Relaxed structures: FeHf on amorphous Al2O3

The learned potential PET-MAD made the oxide and the electrode by melting and quenching. DFT then relaxed the atoms toward forces of 0.1 eV/Å.

A periodic stack of oxide and electrode (Al58Fe36Hf35O87), relaxed in r2SCAN:
216
Lattice="10.5 0 0 0 10.5 0 0 0 25.7752" pbc="T T T"
O 7.28 8.317 0.095
Al 9.703 3.177 0.432
O 6.786 5.497 0.52
O 1.681 5.928 0.518
Al 0.034 6.268 0.698
O 3.878 4.477 1.045
O 1 3.014 1.069
O 4.006 1.57 1.218
O 8.882 1.807 1.344
O 9.717 4.799 1.331
O 6.282 3.076 1.366
O 2.227 9.441 1.526
O 6.498 0.174 1.615
Al 9.734 0.247 1.616
Al 4.716 10.353 1.556
Al 7.054 8.929 1.774
Al 4.599 3.067 1.922
Al 2.619 5.436 1.859
O 5.277 8.586 1.928
Al 7.223 1.723 2.05
O 0.065 7.533 2.001
Al 6.916 5.688 2.257
O 0.654 0.879 2.397
O 8.764 9.457 2.372
O 7.586 7.304 2.561
Al 1.582 8.196 2.583
O 2.9 7.03 2.747
Al 1.194 2.707 2.835
Al 2.185 0.203 3.069
O 7.748 4.362 3.116
Al 9.476 4.539 3.068
O 5.363 5.974 3.06
Al 4.575 7.554 3.12
O 1.914 4.523 3.243
Al 9.173 7.763 3.163
O 3.985 10.412 3.244
O 4.632 3.37 3.613
O 7.247 1.798 3.762
O 10.206 3.076 3.765
O 9.588 6.04 3.847
O 2.273 1.814 3.917
O 1.295 9.345 3.963
Al 4.949 4.848 4.38
Al 7.316 3.298 4.549
O 4.787 8.34 4.711
Al 4.688 10.132 4.847
O 9.491 8.196 4.881
Al 2.17 5.151 4.98
Al 9.846 2.033 5.236
O 6.436 4.661 5.247
O 3.814 5.917 5.217
Al 10.479 9.569 5.272
O 9.228 0.363 5.401
Al 9.904 6.551 5.492
Al 2.542 2.01 5.682
O 1.044 6.181 5.71
O 3.309 0.279 5.819
O 8.569 3.078 5.843
O 5.97 0.175 5.915
O 2.651 3.771 5.949
Al 4.494 7.308 6.145
O 0.807 1.839 6.221
Al 7.65 0.239 6.671
Al 7.061 5.396 6.726
O 8.775 5.976 6.701
O 0.818 9.336 6.781
O 5.946 6.798 6.986
Al 2.51 9.826 7.147
O 3.472 8.281 7.152
Hf 4.845 1.162 7.677
Hf 3.424 3.887 7.918
Hf 8.4 3.045 7.993
Fe 5.951 3.583 8.091
Hf 0.996 1.93 8.374
Hf 9.496 5.887 8.781
Fe 7.144 1.172 8.852
Hf 0.224 9.181 8.858
Hf 5.859 6.081 9.049
Hf 3.613 8.423 9.272
Fe 2.804 0.315 9.369
Fe 1.361 4.446 9.563
Hf 7.401 9.237 9.584
Fe 9.35 0.748 9.655
Fe 7.72 4.626 10.166
Fe 5.113 0.28 10.279
Hf 5.699 3.042 10.386
Fe 8.118 6.958 10.574
Fe 0.737 6.616 10.661
Hf 9.995 3.248 10.833
Hf 2.805 2.605 10.891
Hf 3.381 5.841 10.894
Fe 5.509 7.915 10.884
Fe 1.658 8.684 10.942
Fe 0.897 0.526 10.964
Fe 7.533 1.066 11.324
Hf 9.666 8.941 11.725
Fe 6.141 5.65 11.755
Fe 1.379 4.635 12.169
Fe 6.111 9.831 12.152
Hf 3.321 10.062 12.28
Fe 9.646 1.211 12.351
Fe 4.508 4.132 12.549
Hf 9.457 5.814 12.58
Hf 7.462 3.554 12.88
Fe 4.422 7.61 12.932
Fe 1.682 1.939 12.978
Hf 7.24 7.749 13.017
Hf 5.272 1.662 13.122
Hf 1.752 7.259 13.263
Hf 7.985 0.249 14.043
Hf 10.211 3.21 14.116
Hf 0.592 10.359 14.075
Fe 9.586 7.871 14.399
Hf 5.498 5.8 14.518
Hf 2.776 4.038 14.565
Fe 3.332 1.237 14.703
Hf 5.371 9.289 14.935
Fe 2.751 9.404 14.948
Fe 0.444 5.786 15.12
Fe 5.352 3.376 15.229
Fe 3.568 7.313 15.346
Fe 7.567 2.559 15.352
Hf 8.334 5.189 15.686
Fe 1.416 1.867 15.808
Fe 7.602 8.008 15.809
Fe 0.968 8.135 15.802
Fe 5.473 1.202 16.039
Fe 9.395 9.596 16.04
Fe 9.55 1.519 16.145
Fe 2.404 5.718 16.568
Fe 3.581 10.399 16.898
Fe 4.71 4.864 17.041
Hf 0.634 3.83 17.163
Hf 7.331 0.076 17.253
Hf 3.513 2.493 17.329
Hf 5.663 7.174 17.305
Hf 9.547 7.496 17.348
Hf 0.882 0.05 17.457
Hf 6.691 3.144 17.669
Hf 2.481 7.938 17.813
Al 8.983 4.748 18.817
Al 3.131 5.009 18.808
O 2.271 3.349 18.898
O 7.675 1.645 19.019
Al 4.491 9.846 19.075
O 6.487 9.8 19.149
O 6.482 6.964 19.226
O 10.11 3.284 19.279
O 7.38 4.262 19.384
O 3.953 8.174 19.44
O 9.131 8.161 19.383
Al 5.95 5.299 19.585
O 1.313 7.507 19.614
Al 7.409 8.356 19.681
O 0.289 0.946 19.965
Al 9.138 1.757 20.19
Al 1.228 2.753 20.184
Al 6.525 0.899 20.274
O 9.569 5.645 20.303
O 3.287 5.74 20.43
Al 10.265 7.256 20.379
Al 2.807 7.554 20.646
O 4.813 0.015 20.795
O 8.134 0.414 21.072
O 2.349 1.663 21.133
O 5.678 2.293 21.054
Al 1.328 0.245 21.269
O 2.228 9.252 21.347
O 1.296 4.17 21.393
O 7.265 8.291 21.443
Al 10.086 4.487 21.512
O 5.963 5.466 21.464
Al 4.021 1.886 21.67
O 9.547 2.794 21.682
Al 2.769 4.986 22.014
O 3.966 3.627 22.118
O 10.331 7.473 22.142
Al 6.231 7.062 22.237
O 2.349 7.022 22.277
Al 5.755 3.873 22.376
Al 7.997 9.72 22.379
Al 4.851 9.868 22.483
O 4.76 8.067 22.66
Al 1.264 8.498 22.722
O 0.486 10.26 22.786
O 7.227 2.991 22.878
O 9.437 4.994 23.06
O 6.47 10.326 23.051
O 4.067 0.828 23.172
Al 8.95 3.14 23.437
Al 9.104 6.768 23.404
O 7.236 6.668 23.645
O 8.803 8.742 23.552
O 8.712 1.062 23.723
Al 6.996 1.404 23.659
O 2.957 5.384 23.771
Al 3.415 7.155 23.819
O 5.516 4.353 24.242
Al 10.362 0.603 24.265
O 2.186 8.459 24.314
O 0.051 2.545 24.551
O 3.229 2.861 24.824
Al 4.301 1.367 24.985
O 5.986 1.892 24.955
Al 3.912 4.584 24.975
O 1.586 0.636 25.088
O 8.349 3.533 25.125
O 4.628 6.819 25.064
O 9.688 7.035 25.135
Al 6.365 6.847 25.228
Al 8.887 8.649 25.26
Al 1.666 2.373 25.356
Al 6.643 3.737 25.496
Al 2.474 9.684 25.561
O 4.176 10.127 25.562
O 9.835 10.057 25.726

A periodic stack of oxide and electrode (Al58Fe36Hf35O87), relaxed in r2SCAN:
216
Lattice="10.5 0 0 0 10.5 0 0 0 26.6983" pbc="T T T"
Al 2.927 6.213 0.11
O 6.25 3.646 0.237
O 6.334 6.094 0.417
Al 0.525 0.855 0.546
O 4.112 1.623 0.545
O 3.611 4.472 0.5
O 9.044 5.104 0.455
Al 5.869 1.988 0.581
Al 3.644 10.377 0.672
Al 2.922 2.912 0.828
O 1.843 10.148 0.764
O 1.205 6.209 0.906
Al 1.164 8.116 0.939
Al 7.37 4.809 1.039
Al 5.863 7.723 1.09
O 4.133 7.109 1.323
O 9.845 8.281 1.251
O 5.08 9.685 1.474
Al 10.259 5.568 1.677
O 10.447 1.506 2.107
O 6.254 1.665 2.278
O 8.077 9.982 2.292
Al 6.346 10.367 2.545
O 2.55 2.76 2.555
O 6.746 7.755 2.614
O 1.971 8.093 2.555
O 7.449 4.304 2.703
O 0.379 4.327 2.793
Al 8.574 8.187 2.773
O 9.165 6.401 2.862
Al 3.458 7.125 2.978
Al 9.246 0.553 3.081
Al 0.859 2.632 3.198
O 2.907 5.537 3.398
Al 6.756 2.884 3.601
Al 3.345 3.891 3.749
O 10.302 9.775 3.748
O 8.237 1.731 3.953
Al 1.017 8.511 3.955
Al 8.28 5.264 4.051
O 5.969 9.877 4.15
O 4.939 3.285 4.248
Al 0.949 5.25 4.348
O 4.37 7.799 4.402
Al 6.404 7.967 4.454
O 8.248 8.342 4.523
O 0.673 1.717 4.719
O 0.95 6.969 4.83
O 1.959 3.859 4.918
O 6.924 6.215 4.93
O 2.036 9.568 4.879
O 9.768 4.831 5.004
O 7.38 3.726 5.14
Al 0.463 0.026 5.465
Al 3.361 8.694 5.629
Al 8.147 1.844 5.765
Al 5.79 10.382 5.799
O 9.009 0.246 6.032
O 6.292 1.558 5.969
Al 5.022 2.886 6.058
Al 8.557 8.949 6.148
Al 1.602 2.549 6.183
Al 6.886 5.06 6.263
O 6.613 8.901 6.348
O 10.467 8.869 6.322
O 3.418 2.192 6.359
O 4.172 10.084 6.356
Al 9.83 4.35 6.737
Al 0.835 7.311 6.753
O 1.33 0.73 6.937
O 5.404 4.403 6.941
O 2.591 7.757 6.909
O 8.983 2.741 7.014
O 0.567 5.602 7.15
Al 3.211 0.705 7.437
O 8.273 5.143 7.37
Hf 10.099 9.765 8.359
Fe 8.797 6.896 8.463
Hf 6.66 8.714 8.513
Fe 0.403 2.288 8.56
Hf 8.104 3.315 8.902
Hf 2.674 8.123 8.986
Hf 5.059 4.925 9.09
Fe 3.337 2.803 9.205
Hf 1.022 4.92 9.17
Fe 1.774 0.243 9.315
Fe 5.894 2.12 9.469
Fe 7.594 0.363 9.696
Fe 0.309 7.59 9.719
Fe 4.875 7.541 10.03
Hf 4.245 0.234 10.085
Fe 6.965 6.602 10.118
Fe 9.802 1.055 10.495
Fe 9.753 3.462 10.732
Fe 9.264 5.81 10.691
Fe 2.991 4.737 10.822
Hf 8.758 8.614 10.774
Fe 7.035 4.461 11.03
Hf 1.759 2.22 11.06
Fe 1.97 6.821 11.473
Hf 4.751 3.048 11.615
Hf 1.09 9.661 11.591
Fe 3.599 8.712 11.651
Hf 7.488 1.96 11.787
Hf 6.138 9.107 11.829
Fe 0.835 4.679 12.075
Hf 4.666 6.144 12.229
Fe 7.398 6.593 12.479
Fe 9.227 10.279 12.686
Fe 8.834 4.533 12.796
Hf 10.206 7.026 12.978
Hf 10.139 2.157 13.267
Fe 6.495 4.452 13.343
Hf 3.919 0.414 13.421
Fe 8.047 8.467 13.684
Hf 2.601 3.344 13.814
Fe 2.368 5.852 13.989
Hf 2.388 8.289 13.963
Fe 5.526 2.392 14.244
Hf 7.161 0.211 14.357
Fe 1.448 0.692 14.489
Fe 0.104 4.702 14.454
Hf 5.495 8.039 14.64
Hf 8.113 6.305 15.202
Hf 7.977 3.265 15.257
Hf 10.07 9.177 15.3
Hf 5.063 4.696 15.541
Fe 9.261 1.057 15.692
Fe 0.692 6.752 15.74
Fe 0.515 2.687 15.753
Fe 2.63 9.788 16.011
Hf 3.651 1.889 16.159
Fe 6.349 1.278 16.334
Fe 7.457 8.794 16.255
Fe 9.866 4.96 16.637
Hf 3.363 7.121 16.608
Hf 1.981 4.504 16.717
Hf 0.866 0.641 17.343
Hf 4.816 9.823 17.4
Fe 1.317 8.358 17.52
Fe 7.533 4.936 17.726
Hf 6.215 6.989 17.74
Hf 8.238 0.073 17.928
Hf 9.426 7.226 17.949
Hf 9.265 3.027 17.993
Fe 4.363 5.003 18.073
Hf 6.074 2.759 18.153
Al 2.115 6.806 19.232
O 3.961 9.771 19.325
O 1.213 0.749 19.379
O 10.317 3.017 19.728
Al 2.159 9.777 19.673
O 6.1 7.504 19.776
O 9.086 10.188 19.843
Al 10.106 1.22 19.995
O 4.678 5.075 20.025
O 9.14 7.335 20.042
Al 6.406 4.602 20.092
O 1.924 5.264 20.135
Al 4.563 8.28 20.127
O 6.085 2.787 20.255
Al 7.511 6.948 20.709
Al 0.846 3.976 20.761
O 2.964 7.63 20.759
Al 9.255 8.862 20.959
Al 3.435 4.589 21.115
O 2.333 3.176 21.391
O 7.063 5.467 21.633
O 5.081 9.145 21.578
O 2.168 10.23 21.563
O 10.022 1.304 21.781
O 7.748 8.37 21.792
O 7.003 0.691 21.866
Al 5.844 2.167 21.922
O 10.38 4.585 22.011
O 10.276 9.232 22.326
Al 3.743 9.961 22.329
O 4.626 3.586 22.355
Al 6.595 9.547 22.381
Al 2.511 7.22 22.468
O 4.345 1.118 22.583
Al 8.426 1.5 22.59
O 3.299 5.682 22.578
Al 0.786 0.277 22.722
Al 3.14 2.43 22.793
O 7.355 2.942 22.787
Al 7.267 4.648 23.247
O 0.877 6.951 23.31
O 3.282 8.534 23.393
Al 10.452 5.391 23.46
O 1.594 1.697 23.557
Al 4.187 4.807 23.831
Al 0.02 8.462 23.903
O 8.842 0.712 24.043
O 6.235 9.481 24.018
O 8.742 5.164 24.145
O 1.201 9.736 24.337
O 3.157 3.423 24.375
O 5.906 4.777 24.416
Al 1.548 2.903 24.854
O 0.509 4.349 24.869
Al 2.701 9.007 24.985
O 9.461 8.071 25.16
O 3.933 5.938 25.317
Al 8.436 1.171 25.622
Al 9.364 4.307 25.596
Al 5.968 9.796 25.623
O 4.117 9.803 25.753
O 8.905 2.746 26.016
O 6.695 0.887 26.158
Al 5.254 5.001 26.164
O 2.202 7.848 26.19
Al 8.857 8.871 26.545
O 9.524 0.102 26.586
O 1.497 2.276 26.551
O 7.006 8.699 26.648

A periodic stack of oxide and electrode (Al58Fe36Hf35O87), relaxed in r2SCAN:
216
Lattice="10.5 0 0 0 10.5 0 0 0 26.5992" pbc="T T T"
O 5.036 2.331 0.108
O 10.456 7.388 0.138
Al 6.238 8.593 0.215
O 7.17 3.983 0.423
O 6.119 10.287 0.379
Al 5.458 4.012 0.55
O 4.731 7.812 0.748
O 7.929 8.229 0.722
O 0.614 1.674 0.837
Al 2.715 5.295 0.972
Al 0.868 3.421 1.05
Al 6.042 1.255 1.234
O 0.774 9.553 1.277
Al 8.184 3.491 1.745
O 2.483 3.708 1.816
O 7.712 1.688 1.915
O 1.915 6.551 1.924
Al 0.588 7.818 1.942
O 9.955 3.926 1.983
Al 1.023 0.54 2.244
O 5.079 4.08 2.304
Al 8.024 7.712 2.446
Al 4.785 7.737 2.493
O 4.942 1.489 2.592
O 9.589 6.887 2.617
O 6.424 6.951 2.574
Al 3.699 2.831 2.856
O 2.496 1.137 2.961
O 7.815 4.692 2.98
O 4.121 9.185 2.998
Al 8.406 0.517 3.146
Al 6.154 5.243 3.116
O 4.042 6.374 3.33
O 7.833 9.28 3.325
O 10.18 0.575 3.36
Al 9.777 5.183 3.42
Al 3.974 0.276 3.466
Al 2.247 6.603 3.724
O 1.221 8.125 3.751
O 0.958 5.426 4.231
O 3.469 2.966 4.625
O 8.178 1.269 4.68
O 5.991 5.291 4.87
O 9.242 4.514 4.984
O 4.644 0.482 5.098
Al 4.626 6.429 5.102
O 8.096 6.999 5.102
Al 7.888 8.695 5.148
Al 10.136 0.707 5.276
O 5.334 7.962 5.267
Al 0.569 8.664 5.33
O 9.481 9.43 5.394
O 0.37 2.39 5.454
Al 7.719 5.345 5.47
O 2.921 6.387 5.494
Al 2.048 2.805 5.748
O 1.249 10.253 5.795
Al 4.545 2.124 6.007
Al 1.329 5.738 6.014
Al 5.103 9.49 5.999
Al 7.511 0.899 6.24
O 6.891 9.754 6.195
Al 9.529 3.375 6.39
O 0.638 7.322 6.491
O 2.952 1.659 6.768
O 6.174 1.831 6.821
O 4.778 3.803 6.794
O 7.748 4.123 6.796
O 1.97 4.252 6.811
O 9.126 1.28 6.92
Al 2.295 0.032 7.249
O 3.812 9.46 7.202
Al 6.353 3.446 7.711
Hf 3.799 4.84 8.269
Fe 9.091 4.873 8.457
Hf 0.38 7.167 8.595
Hf 0.895 3.99 8.755
Hf 9.896 0.945 8.868
Hf 3.476 8.634 9.105
Fe 2.279 1.737 9.261
Fe 4.489 2.792 9.644
Fe 1.413 10.019 9.602
Fe 6.289 4.475 9.901
Fe 2.316 6.223 10.007
Hf 8.078 6.561 10.057
Fe 9.844 8.966 10.217
Hf 6.476 0.932 10.297
Hf 8.557 3.277 10.334
Hf 4.851 6.42 10.761
Fe 7.579 9.061 10.782
Fe 0.656 2.213 10.948
Fe 5.28 9.077 11.081
Hf 3.58 0.76 11.321
Hf 2.903 3.826 11.334
Fe 1.012 7.758 11.343
Hf 0.175 5.306 11.46
Fe 5.487 3.06 11.716
Hf 9.096 0.563 11.794
Fe 3.098 8.673 11.772
Fe 1.099 10.111 12.038
Fe 7.253 4.581 12.154
Fe 6.888 7.086 12.226
Hf 9.245 8.174 12.817
Fe 7.139 2.004 12.907
Fe 1.713 1.794 13.014
Hf 2.862 6.375 13.102
Fe 5.241 5.049 13.167
Hf 6.534 9.953 13.241
Hf 9.728 3.07 13.371
Fe 8.79 5.592 13.417
Fe 5.003 7.785 13.356
Fe 0.356 6.3 13.941
Fe 1.414 8.353 13.877
Hf 4.36 2.429 14.026
Hf 3.46 9.967 14.304
Hf 1.69 4.111 14.606
Hf 0.054 10.439 14.613
Fe 8.412 1.238 14.83
Hf 7.101 3.643 14.902
Hf 7.048 6.803 14.997
Fe 2.001 1.482 15.299
Fe 4.139 7.685 15.489
Fe 9.957 7.775 15.525
Fe 8.141 9.298 15.581
Hf 4.49 5.108 15.776
Fe 0.006 2.592 16.048
Hf 6.18 0.757 16.069
Hf 9.494 5.164 16.132
Hf 1.923 6.731 16.221
Fe 1.732 9.408 16.242
Fe 5.997 8.74 16.387
Fe 3.765 1.216 16.671
Fe 2.912 3.26 16.736
Fe 6.983 4.836 17.031
Fe 9.417 0.034 17.061
Hf 8.501 2.447 17.599
Fe 8.347 7.269 17.568
Hf 3.826 9.266 17.559
Hf 1.243 1.099 17.767
Hf 5.349 3.1 17.929
Hf 5.776 6.783 17.965
Hf 0.186 8.41 18.011
Hf 1.256 4.213 18.294
Hf 7.436 9.48 18.499
Al 8.221 4.928 19.001
Al 2.461 6.93 19.111
O 9.17 3.361 19.441
O 4.001 8.005 19.509
O 1.169 2.329 19.792
O 5.775 2.735 19.885
O 2.153 5.296 19.9
O 1.239 8.102 19.901
O 5.889 10.133 19.96
Al 8.923 7.264 20.245
Al 6.484 1.227 20.466
Al 9.946 2.149 20.542
O 3.003 10.485 20.503
O 7.927 5.789 20.603
Al 4.464 9.352 20.613
O 0.101 0.236 20.695
O 8.269 8.842 20.693
Al 1.451 9.612 20.73
O 8.232 1.186 20.829
Al 2.472 1.707 20.909
O 3.478 3.101 21.102
Al 2.925 4.83 21.421
Al 9.046 10.214 21.351
Al 5.215 3.31 21.535
O 4.837 5.203 21.552
O 10.042 6.975 21.822
O 5.609 1.394 22.013
O 7.003 3.597 22.004
O 2.779 6.631 21.989
Al 7.076 5.348 22.065
O 10.012 2.785 22.235
O 4.654 8.721 22.271
Al 1.231 7.316 22.418
O 1.384 9.075 22.415
Al 4.523 6.773 22.546
O 1.883 1.265 22.563
O 6.423 6.827 22.774
Al 8.477 3.202 22.927
O 2.22 4.183 23.046
O 9.473 10.29 23.066
O 8.506 4.995 23.332
Al 9.538 6.388 23.426
Al 0.775 10.477 23.439
Al 5.911 1.956 23.64
O 5.034 3.447 23.574
Al 1.537 2.605 23.694
Al 5.03 9.714 23.741
O 6.868 9.591 23.94
O 7.687 1.872 24.005
O 0.689 6.501 24.024
Al 7.076 7.802 24.055
Al 3.633 4.285 24.21
O 4.143 6.013 24.159
Al 8.323 0.202 24.337
O 4.809 0.821 24.434
O 8.756 7.603 24.5
O 0.511 1.46 24.637
O 4.092 8.752 24.847
O 2.842 2.848 25.029
O 1.091 9.501 24.958
O 6.17 7.417 25.455
Al 3.784 1.509 25.729
Al 4.375 6.976 25.694
Al 2.624 9.086 25.745
Al 1.037 6.445 25.751
O 9.226 10.192 25.793
O 2.55 7.278 26.042
Al 0.611 0.386 26.125
Al 9.212 8.421 26.104
O 2.712 0.274 26.336
O 1.281 4.827 26.494
O 4.22 5.19 26.572

A periodic stack of oxide and electrode (Al58Fe36Hf35O87), relaxed in r2SCAN:
216
Lattice="10.5 0 0 0 10.5 0 0 0 26.7799" pbc="T T T"
O 4.743 2.538 0.116
Al 3.858 1.006 0.232
O 8.035 9.577 0.163
O 5.799 7.332 0.472
Al 9.524 5.128 0.591
Al 2.354 5.544 0.646
O 5.112 10.194 0.625
Al 4.359 8.436 0.85
Al 9.833 9.474 0.793
Al 6.239 3.075 0.86
O 8.957 3.401 0.891
O 8.309 6.197 1.024
O 0.666 5.07 1.14
O 1.253 9.207 1.125
Al 6.783 10.412 1.09
O 10.006 0.687 1.163
O 7.202 1.634 1.252
O 3.183 6.961 1.407
Al 1.369 0.889 1.605
Al 6.748 6.296 1.652
O 5.881 4.643 1.75
O 3.215 1.304 2.046
Al 9.028 1.941 2.005
O 2.763 4.517 2.272
O 9.645 8.52 2.264
O 0.597 2.395 2.624
O 4.193 8.867 2.619
Al 1.026 4.161 2.658
O 6.956 9.639 2.703
Al 4.413 4.748 2.833
Al 0.783 8.878 2.911
Al 3.343 7.393 3.093
O 1.205 0.03 3.246
O 7.107 7.083 3.235
Al 8.225 8.499 3.293
O 8.433 1.585 3.626
Al 3.873 1.903 3.57
O 4.615 6.309 3.602
Al 5.406 9.615 3.645
O 5.284 0.857 3.943
O 4.726 3.444 3.947
O 10.468 4.704 3.868
O 1.778 7.738 3.854
Al 1.016 1.479 4.21
Al 6.972 1.342 4.6
O 2.493 2.381 4.635
Al 6.046 6.909 4.713
O 9.276 8.974 4.652
O 5.352 8.537 5.016
O 2.385 5.517 5.426
Al 10.101 4.837 5.543
O 0.351 0.826 5.633
O 5.926 5.425 5.64
Al 1.566 7.026 5.56
O 7.322 10.405 5.554
Al 9.164 0.109 5.682
O 6.611 2.644 5.706
Al 5.317 3.797 5.653
Al 2.402 3.837 5.89
O 10.354 6.613 5.884
O 7.537 7.243 5.866
Al 9.135 7.889 6.112
O 0.686 3.586 6.3
O 8.536 4.575 6.288
O 8.933 1.705 6.565
O 1.773 8.355 6.693
O 3.942 3.652 6.762
Al 7.254 5.739 6.923
Al 7.845 3.025 7.02
Hf 5.848 9.41 7.013
O 9.632 9.369 7.039
Al 0.178 2.039 7.126
Fe 3.326 9.008 7.711
O 6.521 4.244 7.777
O 1.779 1.572 7.908
Al 0.751 9.051 8.03
Hf 3.696 1 8.404
Hf 4.646 5.016 8.574
Fe 6.848 7.598 8.566
Fe 6.63 1.087 8.705
Hf 8.531 9.842 8.851
Fe 4.564 7.63 9.051
Fe 8.957 2.023 9.15
Fe 10.315 3.916 9.461
Hf 7.407 3.925 9.703
Hf 1.066 6.456 9.73
Hf 0.84 1.205 9.842
Fe 8.743 7.324 9.922
Hf 5.683 9.708 10.246
Fe 10.436 9.189 10.296
Hf 2.539 9.143 10.361
Fe 5.686 1.991 10.695
Fe 3.511 6.242 10.702
Hf 2.736 3.682 10.785
Hf 6.191 6.558 10.926
Fe 3.518 1.072 10.991
Fe 5.184 4.234 11.009
Fe 9.123 5.367 11.097
Hf 8.307 1.102 11.53
Fe 10.072 3.14 11.651
Fe 0.922 5.01 11.734
Fe 8.283 8.996 11.812
Fe 10.246 7.548 11.88
Fe 4.277 8.147 12.044
Fe 1.699 1.814 12.388
Fe 5.959 0.511 12.659
Fe 7.922 6.784 12.693
Hf 7.324 4.17 12.838
Hf 2.087 7.041 12.76
Hf 0.558 10.003 12.849
Fe 3.637 10.315 12.955
Hf 4.559 2.627 13.199
Hf 4.714 5.771 13.7
Hf 6.28 8.684 13.704
Hf 9.912 5.636 13.761
Hf 9.94 2.181 14.14
Hf 1.92 4.078 14.077
Fe 9.092 8.355 14.121
Fe 8.246 0.024 14.164
Fe 7.151 2.024 14.188
Fe 0.789 7.719 14.919
Hf 3.39 8.55 15
Hf 2.348 1.3 15.063
Fe 8.458 3.892 15.322
Fe 6.163 3.881 15.434
Hf 7.382 6.385 15.416
Hf 5.343 0.661 15.521
Fe 3.902 3.535 15.628
Fe 2.329 6.025 15.615
Hf 10.416 10.112 15.995
Fe 5.527 8.275 16.14
Fe 9.537 7.576 16.382
Fe 0.351 2.426 16.702
Hf 10.172 5.132 16.671
Hf 7.609 9.228 16.674
Hf 8.293 1.891 16.791
Hf 4.657 5.963 16.806
Fe 2.325 9.961 16.817
Fe 7.454 4.585 17.519
Fe 3.366 1.613 17.577
Hf 2.314 4.033 17.606
Hf 1.537 7.712 17.565
Hf 5.309 2.987 17.908
Hf 4.554 9.819 18.17
Hf 1.235 0.908 18.608
O 9.409 5.185 18.714
Al 9.376 7.02 18.753
Al 10.272 3.614 19.2
O 1.449 4.503 19.439
O 0.554 7.602 19.409
O 4.748 3.45 19.86
O 0.415 2.083 20.101
O 4.983 9.608 20.053
Al 3.474 2.177 20.249
O 8.487 7.587 20.218
O 8.84 0.131 20.301
O 8.856 3.325 20.619
O 6.771 5.502 20.569
Al 9.418 1.636 20.847
Al 2.347 4.947 20.849
Al 5.308 4.64 20.97
Al 1.211 7.854 20.982
Al 8.935 9.109 21.035
O 2.842 8.405 21.234
Al 3.78 10.101 21.221
O 3.92 5.7 21.315
Al 7.796 4.362 21.521
Al 7.283 7.021 21.482
O 4.359 1.37 21.641
O 2.639 3.345 21.582
O 1.307 6.176 21.644
O 0.036 8.838 21.922
O 6.306 3.502 22.107
Al 3.966 7.345 22.15
O 5.706 7.477 22.173
O 7.721 8.753 22.259
O 9.553 1.464 22.608
O 8.121 5.758 22.619
Al 5.516 2.025 22.811
O 4.417 9.594 22.839
Al 6.142 9.129 22.959
Al 0.877 5.642 23.248
O 6.69 0.734 23.323
Al 2.806 3.23 23.332
O 10.239 4.316 23.292
Al 10.331 2.639 23.691
Al 0.037 8.797 23.708
Al 8.384 0.777 23.769
O 2.371 4.895 23.802
O 3.37 7.446 23.841
O 10.367 6.977 23.88
O 1.521 2.109 24.016
O 4.442 2.982 24.004
Al 8.918 5.916 24.195
O 9.052 9.706 24.267
Al 3.993 9.166 24.574
O 1.378 9.546 24.646
O 5.786 8.667 24.719
O 9.02 2.099 24.881
O 5.11 5.693 24.946
Al 2.027 0.695 25.024
Al 3.234 6.016 24.951
O 7.812 7.083 25.047
O 3.751 0.42 25.108
Al 6.073 7.063 25.452
Al 4.859 3.894 25.563
O 9.234 4.846 25.598
Al 8.509 8.604 25.572
Al 8.403 3.326 25.952
O 6.697 3.668 25.997
O 1.817 6.599 25.975
O 10.154 8.38 26.187
O 3.359 8.64 26.196
O 3.369 4.673 26.252
Al 1.549 8.339 26.281
O 1.987 1.13 26.719
